Relaxed structures from a DFT study of the Ga vacancy at the threading edge (a-type) dislocation in GaN (P63mc)

They can include metastable forms and reference structures, such as a clean host or a free molecule. Learned potentials proposed many of the starting structures, and made any amorphous part.

The defect in the dipole's cell (Ga339N340, charge -2), relaxed in r2SCAN:
679
Lattice="27.1054 0 -0.0001 1.511 27.6512 -0.0001 0 0 10.3674" pbc="T T T"
Ga 16.188 1.614 0
Ga 12.822 1.766 0.001
Ga 9.43 1.942 0
Ga 17.88 4.294 0
Ga 4.12 4.727 0
Ga 7.869 4.75 0.002
Ga 19.522 7.014 0.001
Ga 22.721 7.033 -0.001
Ga 16.334 7.08 0.001
Ga 13.168 7.218 -0.001
Ga 10.045 7.406 0
Ga 17.975 9.812 0.006
Ga 21.076 9.771 0.004
Ga 24.168 9.847 0.002
Ga 14.915 9.957 0.006
Ga 27.196 10.045 0.002
Ga 11.9 10.142 0.006
Ga 8.973 10.423 0
Ga 19.522 12.545 0.005
Ga 22.583 12.56 0.001
Ga 16.506 12.71 0.009
Ga 13.511 12.912 0.007
Ga 1.443 13.062 -0.001
Ga 10.534 13.135 0.006
Ga 4.453 13.271 0.002
Ga 7.519 13.294 0.004
Ga 18.072 15.443 0.019
Ga 15.099 15.684 0.009
Ga 12.096 15.876 0.009
Ga 2.891 15.979 0.002
Ga 9.056 16.023 0.008
Ga 5.971 16.062 0.005
Ga 16.769 18.437 0.018
Ga 13.731 18.616 0.011
Ga 4.37 18.799 0.002
Ga 7.511 18.819 0.005
Ga 10.641 18.753 0.008
Ga 23.124 21.117 0.017
Ga 15.633 21.282 0.017
Ga 12.369 21.446 0.006
Ga 9.128 21.54 0.003
Ga 5.886 21.555 0.001
Ga 17.554 23.879 0.01
Ga 14.167 24.067 0.003
Ga 10.82 24.22 0.001
Ga 7.507 24.278 -0.001
Ga 15.95 26.655 0.003
Ga 12.562 26.831 0.001
Ga 9.179 26.985 -0.001
Ga 19.678 18.128 0.051
Ga 18.954 21.087 0.091
N 21.08 9.774 1.948
N 24.176 9.851 1.945
N 27.212 10.057 1.945
N 3.036 10.38 1.927
N 8.945 10.428 1.93
N 5.99 10.656 1.906
N 19.528 12.551 1.94
N 22.582 12.562 1.934
N 25.582 12.779 1.938
N 1.436 13.073 1.938
N 10.539 13.147 1.945
N 4.439 13.3 1.934
N 7.529 13.322 1.936
N 21.05 15.236 1.908
N 18.088 15.477 1.949
N 24.013 15.478 1.922
N 26.967 15.789 1.937
N 2.882 15.996 1.941
N 9.065 16.038 1.947
N 5.971 16.074 1.944
N 22.443 18.115 1.891
N 16.764 18.462 1.948
N 25.327 18.496 1.922
N 1.26 18.695 1.939
N 4.373 18.801 1.946
N 26.455 21.31 1.947
N 19.521 1.537 1.964
N 16.19 1.596 1.966
N 22.856 1.575 1.963
N 12.818 1.75 1.966
N 26.242 1.715 1.963
N 2.554 1.901 1.966
N 9.424 1.923 1.968
N 5.994 2.081 1.974
N 17.881 4.284 1.961
N 21.165 4.266 1.96
N 24.472 4.334 1.96
N 14.585 4.379 1.963
N 0.727 4.49 1.963
N 11.244 4.542 1.966
N 4.164 4.705 1.972
N 7.821 4.729 1.974
N 19.524 7.011 1.957
N 22.735 7.029 1.955
N 16.322 7.081 1.958
N 25.957 7.142 1.955
N 13.122 7.225 1.96
N 2.092 7.361 1.954
N 9.895 7.423 1.957
N 5.213 7.8 1.955
N 6.782 7.812 1.957
N 17.978 9.818 1.951
N 14.911 9.971 1.954
N 11.882 10.159 1.951
N 16.518 12.731 1.951
N 13.518 12.932 1.952
N 15.106 15.706 1.952
N 12.102 15.891 1.951
N 19.738 18.222 1.952
N 13.728 18.625 1.953
N 7.514 18.821 1.95
N 10.643 18.758 1.952
N 18.859 21.129 1.978
N 23.104 21.058 1.964
N 15.602 21.278 1.966
N 12.359 21.438 1.96
N 2.631 21.469 1.952
N 5.886 21.543 1.955
N 9.126 21.53 1.958
N 21.03 23.671 1.972
N 24.505 23.848 1.962
N 17.529 23.888 1.97
N 14.156 24.051 1.964
N 27.925 24.056 1.957
N 4.184 24.208 1.959
N 10.818 24.201 1.963
N 7.506 24.258 1.961
N 19.349 26.474 1.969
N 22.71 26.466 1.966
N 15.943 26.64 1.967
N 26.121 26.614 1.963
N 2.429 26.797 1.962
N 12.56 26.809 1.966
N 5.825 26.956 1.965
N 9.181 26.96 1.967
Ga 21.652 19.761 2.49
Ga 17.847 0.677 2.591
Ga 21.191 0.67 2.59
Ga 14.473 0.825 2.594
Ga 24.574 0.806 2.59
Ga 0.88 0.987 2.591
Ga 11.088 0.998 2.594
Ga 4.305 1.162 2.589
Ga 7.682 1.166 2.591
Ga 16.215 3.441 2.593
Ga 19.519 3.381 2.592
Ga 22.83 3.419 2.591
Ga 12.881 3.589 2.594
Ga 26.182 3.554 2.591
Ga 2.48 3.742 2.595
Ga 9.501 3.767 2.597
Ga 5.995 3.961 2.597
Ga 17.907 6.125 2.595
Ga 21.135 6.106 2.594
Ga 14.685 6.222 2.595
Ga 24.375 6.172 2.592
Ga 0.53 6.325 2.591
Ga 11.451 6.382 2.594
Ga 3.819 6.527 2.593
Ga 8.178 6.553 2.596
Ga 19.519 8.849 2.598
Ga 16.402 8.922 2.6
Ga 22.652 8.865 2.596
Ga 25.762 8.976 2.597
Ga 13.329 9.069 2.6
Ga 1.702 9.186 2.598
Ga 10.296 9.255 2.601
Ga 4.613 9.556 2.593
Ga 7.381 9.575 2.593
Ga 21.059 11.604 2.595
Ga 17.98 11.653 2.6
Ga 24.138 11.681 2.594
Ga 14.958 11.821 2.6
Ga 27.152 11.9 2.592
Ga 11.957 12.012 2.598
Ga 3.008 12.202 2.594
Ga 8.98 12.25 2.597
Ga 5.991 12.413 2.596
Ga 19.511 14.37 2.596
Ga 22.585 14.376 2.589
Ga 16.534 14.582 2.599
Ga 25.575 14.615 2.585
Ga 13.549 14.787 2.598
Ga 1.431 14.907 2.591
Ga 10.544 14.982 2.598
Ga 4.445 15.106 2.596
Ga 7.513 15.129 2.598
Ga 21.026 17.017 2.568
Ga 23.981 17.299 2.576
Ga 18.188 17.351 2.587
Ga 15.203 17.562 2.6
Ga 26.905 17.63 2.585
Ga 12.153 17.733 2.597
Ga 2.843 17.822 2.592
Ga 5.95 17.898 2.594
Ga 9.068 17.865 2.597
Ga 17.227 20.282 2.571
Ga 24.892 20.292 2.558
Ga 13.944 20.459 2.588
Ga 28.146 20.516 2.578
Ga 4.281 20.63 2.587
Ga 10.723 20.592 2.592
Ga 7.507 20.653 2.591
Ga 19.199 22.878 2.588
Ga 22.814 22.9 2.586
Ga 15.803 23.105 2.586
Ga 26.27 23.136 2.581
Ga 2.538 23.302 2.585
Ga 12.456 23.272 2.59
Ga 5.858 23.379 2.589
Ga 9.152 23.368 2.59
Ga 21.024 25.552 2.587
Ga 17.606 25.711 2.592
Ga 24.444 25.698 2.584
Ga 14.218 25.885 2.592
Ga 27.866 25.892 2.587
Ga 10.844 26.044 2.591
Ga 4.158 26.051 2.588
Ga 7.505 26.104 2.589
N 21.677 19.9 4.439
N 17.911 6.131 4.549
N 21.129 6.115 4.547
N 14.71 6.223 4.548
N 24.35 6.18 4.545
N 0.449 6.32 4.542
N 11.536 6.371 4.545
N 3.564 6.491 4.523
N 8.44 6.515 4.526
N 19.517 8.843 4.542
N 16.404 8.911 4.543
N 22.646 8.861 4.54
N 25.746 8.967 4.537
N 13.344 9.051 4.542
N 1.665 9.168 4.533
N 10.337 9.232 4.538
N 4.542 9.543 4.505
N 7.457 9.562 4.507
N 17.97 11.633 4.539
N 21.059 11.591 4.534
N 24.145 11.668 4.532
N 14.945 11.793 4.542
N 27.16 11.883 4.533
N 11.949 11.989 4.543
N 3.005 12.196 4.526
N 8.984 12.243 4.53
N 5.992 12.377 4.517
N 19.504 14.346 4.527
N 22.592 14.36 4.519
N 16.504 14.535 4.537
N 25.587 14.598 4.523
N 13.53 14.758 4.544
N 1.441 14.892 4.53
N 10.532 14.967 4.54
N 4.452 15.088 4.531
N 7.504 15.11 4.534
N 21.044 17 4.487
N 18.097 17.247 4.515
N 23.983 17.288 4.5
N 15.172 17.528 4.546
N 26.907 17.612 4.528
N 12.136 17.716 4.545
N 2.846 17.809 4.535
N 5.947 17.89 4.54
N 9.057 17.854 4.543
N 17.15 20.258 4.541
N 24.894 20.298 4.515
N 28.149 20.52 4.537
N 4.28 20.634 4.544
N 10.714 20.592 4.549
N 7.502 20.656 4.547
N 26.274 23.163 4.549
N 2.541 23.324 4.549
N 17.844 0.706 4.559
N 21.194 0.701 4.557
N 24.578 0.843 4.553
N 14.471 0.854 4.558
N 0.88 1.02 4.555
N 11.088 1.026 4.559
N 4.31 1.197 4.561
N 7.677 1.199 4.562
N 19.518 3.401 4.553
N 22.828 3.442 4.552
N 16.216 3.46 4.554
N 12.89 3.606 4.555
N 26.174 3.578 4.552
N 2.466 3.76 4.559
N 9.516 3.78 4.562
N 5.996 4.024 4.573
N 13.924 20.457 4.55
N 19.219 22.966 4.564
N 22.833 22.951 4.558
N 15.796 23.133 4.559
N 12.449 23.292 4.555
N 5.857 23.396 4.551
N 9.148 23.383 4.553
N 21.028 25.589 4.565
N 17.606 25.747 4.56
N 24.453 25.743 4.551
N 14.213 25.917 4.557
N 27.87 25.928 4.551
N 4.162 26.082 4.554
N 7.504 26.127 4.555
N 10.837 26.072 4.557
N 20.307 19.869 4.99
Ga 4.887 7.715 5.088
Ga 7.113 7.734 5.091
Ga 22.401 18.134 5.14
Ga 18.88 21.112 5.116
Ga 23.158 21.108 5.133
Ga 16.188 1.615 5.183
Ga 19.518 1.554 5.182
Ga 22.856 1.599 5.181
Ga 26.241 1.743 5.181
Ga 12.822 1.768 5.184
Ga 2.551 1.926 5.181
Ga 9.429 1.942 5.183
Ga 5.995 2.115 5.179
Ga 17.88 4.294 5.183
Ga 21.161 4.279 5.182
Ga 24.464 4.349 5.18
Ga 14.591 4.388 5.182
Ga 0.708 4.501 5.177
Ga 11.264 4.546 5.179
Ga 4.12 4.728 5.183
Ga 7.869 4.75 5.185
Ga 19.522 7.014 5.185
Ga 22.721 7.033 5.183
Ga 16.334 7.08 5.185
Ga 25.913 7.142 5.181
Ga 13.168 7.218 5.183
Ga 1.947 7.349 5.18
Ga 10.045 7.406 5.183
Ga 17.975 9.812 5.19
Ga 21.076 9.772 5.188
Ga 24.168 9.848 5.187
Ga 14.915 9.956 5.189
Ga 27.196 10.046 5.185
Ga 11.9 10.142 5.189
Ga 3.014 10.377 5.181
Ga 8.973 10.423 5.184
Ga 5.992 10.579 5.172
Ga 19.522 12.547 5.19
Ga 22.582 12.561 5.186
Ga 16.504 12.709 5.189
Ga 25.587 12.769 5.181
Ga 13.511 12.912 5.189
Ga 1.443 13.062 5.183
Ga 10.534 13.135 5.189
Ga 4.453 13.271 5.185
Ga 7.518 13.294 5.188
Ga 21.042 15.256 5.189
Ga 18.064 15.442 5.187
Ga 24.011 15.471 5.175
Ga 15.098 15.684 5.19
Ga 26.972 15.773 5.179
Ga 12.095 15.876 5.191
Ga 2.891 15.979 5.185
Ga 9.055 16.023 5.19
Ga 5.97 16.062 5.188
Ga 19.653 18.096 5.188
Ga 16.767 18.438 5.191
Ga 25.307 18.485 5.175
Ga 13.728 18.617 5.19
Ga 1.253 18.687 5.181
Ga 4.37 18.799 5.185
Ga 7.511 18.819 5.188
Ga 10.64 18.753 5.19
Ga 15.613 21.282 5.176
Ga 26.458 21.325 5.164
Ga 12.363 21.446 5.184
Ga 2.631 21.484 5.177
Ga 9.126 21.54 5.185
Ga 5.885 21.555 5.182
Ga 21.012 23.703 5.191
Ga 17.544 23.894 5.19
Ga 24.511 23.899 5.182
Ga 14.163 24.071 5.184
Ga 27.926 24.089 5.179
Ga 4.186 24.235 5.18
Ga 10.819 24.222 5.184
Ga 7.507 24.279 5.183
Ga 19.343 26.496 5.182
Ga 22.71 26.493 5.18
Ga 15.947 26.659 5.186
Ga 26.123 26.652 5.18
Ga 2.431 26.831 5.18
Ga 12.561 26.833 5.184
Ga 5.831 26.985 5.181
Ga 9.179 26.985 5.182
N 19.52 1.536 7.147
N 16.191 1.594 7.149
N 22.855 1.576 7.147
N 12.818 1.75 7.15
N 26.245 1.721 7.146
N 2.555 1.904 7.149
N 17.881 4.284 7.145
N 21.164 4.267 7.144
N 24.472 4.335 7.144
N 14.586 4.378 7.147
N 0.727 4.492 7.146
N 19.524 7.011 7.14
N 22.735 7.03 7.139
N 16.323 7.08 7.142
N 25.957 7.143 7.139
N 13.121 7.222 7.144
N 2.093 7.362 7.137
N 9.894 7.422 7.141
N 5.213 7.799 7.139
N 6.782 7.812 7.14
N 17.979 9.819 7.135
N 21.08 9.777 7.131
N 24.174 9.856 7.13
N 14.908 9.964 7.137
N 27.213 10.056 7.128
N 11.88 10.156 7.135
N 3.037 10.379 7.111
N 8.945 10.426 7.114
N 5.989 10.655 7.089
N 19.529 12.559 7.125
N 22.577 12.575 7.119
N 16.507 12.712 7.132
N 25.583 12.777 7.121
N 13.514 12.927 7.135
N 1.437 13.07 7.122
N 10.536 13.145 7.129
N 4.439 13.298 7.117
N 7.528 13.321 7.119
N 21.043 15.286 7.105
N 18.051 15.432 7.123
N 24.021 15.472 7.105
N 15.092 15.694 7.135
N 26.972 15.785 7.12
N 12.094 15.888 7.134
N 2.885 15.993 7.124
N 9.062 16.037 7.13
N 5.971 16.073 7.128
N 19.565 18.078 7.109
N 22.476 18.141 7.052
N 16.708 18.449 7.135
N 25.355 18.502 7.112
N 13.697 18.628 7.134
N 1.276 18.695 7.123
N 4.378 18.801 7.13
N 7.512 18.822 7.134
N 10.631 18.76 7.135
N 18.585 21.166 7.084
N 23.449 21.17 7.069
N 15.51 21.299 7.135
N 26.557 21.334 7.12
N 12.329 21.445 7.14
N 2.663 21.476 7.132
N 5.893 21.546 7.137
N 9.119 21.534 7.14
N 24.541 23.893 7.146
N 14.144 24.06 7.147
N 27.942 24.072 7.14
N 4.19 24.214 7.142
N 10.813 24.206 7.146
N 7.506 24.262 7.145
N 26.131 26.629 7.145
N 2.434 26.804 7.145
N 12.558 26.812 7.149
N 5.827 26.959 7.149
N 9.423 1.925 7.152
N 5.994 2.083 7.157
N 11.244 4.541 7.15
N 4.165 4.706 7.155
N 7.821 4.729 7.158
N 21.032 23.646 7.163
N 17.517 23.89 7.155
N 19.349 26.468 7.153
N 22.711 26.465 7.15
N 15.942 26.64 7.151
N 9.181 26.962 7.15
Ga 19.923 19.934 7.579
Ga 23.994 17.296 7.745
Ga 22.137 19.96 7.695
Ga 17.848 0.674 7.775
Ga 21.189 0.671 7.773
Ga 14.473 0.825 7.778
Ga 24.578 0.815 7.774
Ga 0.882 0.991 7.775
Ga 11.087 1 7.778
Ga 4.306 1.164 7.773
Ga 7.682 1.168 7.774
Ga 16.216 3.44 7.777
Ga 19.519 3.381 7.776
Ga 22.829 3.42 7.775
Ga 12.882 3.589 7.777
Ga 26.183 3.558 7.775
Ga 2.481 3.744 7.779
Ga 9.501 3.768 7.781
Ga 5.995 3.962 7.781
Ga 17.907 6.125 7.779
Ga 21.135 6.106 7.778
Ga 14.685 6.221 7.779
Ga 24.375 6.173 7.776
Ga 0.53 6.327 7.775
Ga 11.451 6.381 7.778
Ga 3.819 6.527 7.777
Ga 8.178 6.553 7.78
Ga 19.52 8.849 7.781
Ga 16.402 8.922 7.783
Ga 22.651 8.867 7.78
Ga 25.76 8.978 7.78
Ga 13.327 9.066 7.784
Ga 1.702 9.186 7.781
Ga 10.295 9.253 7.784
Ga 4.613 9.555 7.777
Ga 7.381 9.574 7.777
Ga 21.059 11.607 7.779
Ga 17.981 11.653 7.783
Ga 24.134 11.688 7.777
Ga 14.951 11.81 7.785
Ga 27.153 11.898 7.776
Ga 11.953 12.008 7.782
Ga 3.008 12.201 7.778
Ga 8.978 12.248 7.781
Ga 5.99 12.412 7.78
Ga 19.512 14.382 7.778
Ga 22.575 14.395 7.77
Ga 16.508 14.549 7.785
Ga 25.579 14.61 7.77
Ga 13.537 14.779 7.783
Ga 1.435 14.903 7.774
Ga 10.539 14.979 7.782
Ga 4.446 15.104 7.78
Ga 7.511 15.127 7.782
Ga 21.03 17.094 7.756
Ga 18.065 17.253 7.805
Ga 15.152 17.548 7.782
Ga 26.923 17.623 7.769
Ga 12.132 17.729 7.782
Ga 2.852 17.818 7.775
Ga 5.952 17.896 7.779
Ga 9.061 17.863 7.781
Ga 17.019 20.277 7.789
Ga 25.049 20.319 7.762
Ga 13.886 20.461 7.778
Ga 28.198 20.52 7.766
Ga 4.296 20.631 7.772
Ga 10.707 20.593 7.777
Ga 7.506 20.653 7.776
Ga 19.157 22.887 7.781
Ga 22.878 22.918 7.759
Ga 15.778 23.115 7.771
Ga 26.295 23.151 7.76
Ga 2.548 23.307 7.768
Ga 12.446 23.277 7.774
Ga 5.86 23.381 7.772
Ga 9.149 23.37 7.774
Ga 21.026 25.542 7.769
Ga 17.603 25.714 7.779
Ga 24.458 25.722 7.771
Ga 14.213 25.891 7.777
Ga 27.873 25.903 7.771
Ga 10.842 26.048 7.775
Ga 4.161 26.055 7.772
Ga 7.506 26.106 7.773
N 17.844 0.705 9.742
N 21.193 0.701 9.74
N 24.578 0.843 9.738
N 14.473 0.851 9.741
N 0.881 1.02 9.739
N 11.088 1.025 9.743
N 4.31 1.197 9.745
N 7.678 1.199 9.746
N 19.518 3.401 9.737
N 22.828 3.442 9.736
N 16.216 3.459 9.738
N 12.89 3.605 9.739
N 26.174 3.578 9.736
N 2.467 3.76 9.743
N 9.516 3.78 9.746
N 17.911 6.131 9.732
N 21.128 6.114 9.731
N 14.71 6.223 9.732
N 24.35 6.18 9.729
N 0.45 6.32 9.726
N 11.536 6.37 9.729
N 3.564 6.491 9.707
N 8.44 6.515 9.71
N 19.517 8.843 9.726
N 16.403 8.911 9.727
N 22.646 8.86 9.723
N 25.746 8.966 9.72
N 13.345 9.051 9.727
N 1.665 9.168 9.717
N 10.337 9.232 9.722
N 4.542 9.543 9.689
N 7.457 9.562 9.691
N 17.969 11.632 9.722
N 21.059 11.59 9.718
N 24.146 11.668 9.715
N 14.946 11.793 9.727
N 27.161 11.882 9.717
N 11.95 11.989 9.726
N 3.006 12.196 9.71
N 8.984 12.243 9.714
N 5.992 12.377 9.701
N 19.5 14.342 9.707
N 22.594 14.358 9.699
N 16.509 14.538 9.726
N 25.591 14.594 9.708
N 13.531 14.758 9.728
N 1.442 14.892 9.714
N 10.533 14.967 9.724
N 4.453 15.088 9.715
N 7.505 15.11 9.718
N 21.037 17 9.667
N 18.112 17.253 9.732
N 23.986 17.279 9.676
N 15.173 17.527 9.728
N 26.908 17.612 9.712
N 12.138 17.717 9.73
N 2.847 17.809 9.72
N 5.948 17.89 9.724
N 9.058 17.854 9.727
N 20.256 19.844 9.689
N 21.804 19.843 9.722
N 17.177 20.256 9.746
N 24.887 20.307 9.73
N 13.934 20.457 9.741
N 28.148 20.521 9.729
N 4.28 20.634 9.73
N 10.717 20.593 9.736
N 7.503 20.656 9.732
N 19.228 22.936 9.745
N 22.838 22.943 9.735
N 15.799 23.128 9.741
N 26.277 23.163 9.73
N 2.541 23.323 9.733
N 12.45 23.291 9.739
N 5.858 23.396 9.735
N 9.148 23.383 9.737
N 21.029 25.591 9.744
N 17.609 25.738 9.745
N 24.454 25.743 9.741
N 14.214 25.914 9.742
N 27.871 25.929 9.737
N 4.163 26.082 9.738
N 7.505 26.127 9.739
N 10.838 26.072 9.742
N 5.996 4.024 9.757
Ga 4.887 7.715 10.273
Ga 7.114 7.734 10.275
Ga 22.408 18.093 10.347
Ga 19.518 1.554 10.366
Ga 22.856 1.599 10.365
Ga 26.241 1.743 10.365
Ga 2.551 1.925 10.365
Ga 5.995 2.115 10.364
Ga 21.161 4.279 10.366
Ga 24.464 4.348 10.364
Ga 14.591 4.388 10.366
Ga 0.708 4.501 10.361
Ga 11.265 4.546 10.363
Ga 25.913 7.142 10.364
Ga 1.947 7.349 10.364
Ga 3.014 10.377 10.365
Ga 5.992 10.579 10.356
Ga 25.588 12.766 10.366
Ga 21.04 15.252 10.356
Ga 24.014 15.465 10.356
Ga 26.973 15.773 10.363
Ga 25.304 18.48 10.356
Ga 1.253 18.687 10.366
Ga 26.453 21.327 10.361
Ga 2.63 21.484 10.365
Ga 21.012 23.707 10.361
Ga 24.511 23.894 10.361
Ga 27.925 24.088 10.362
Ga 4.186 24.234 10.364
Ga 19.343 26.495 10.366
Ga 22.71 26.494 10.364
Ga 26.123 26.651 10.365
Ga 2.431 26.83 10.365
Ga 5.831 26.984 10.365
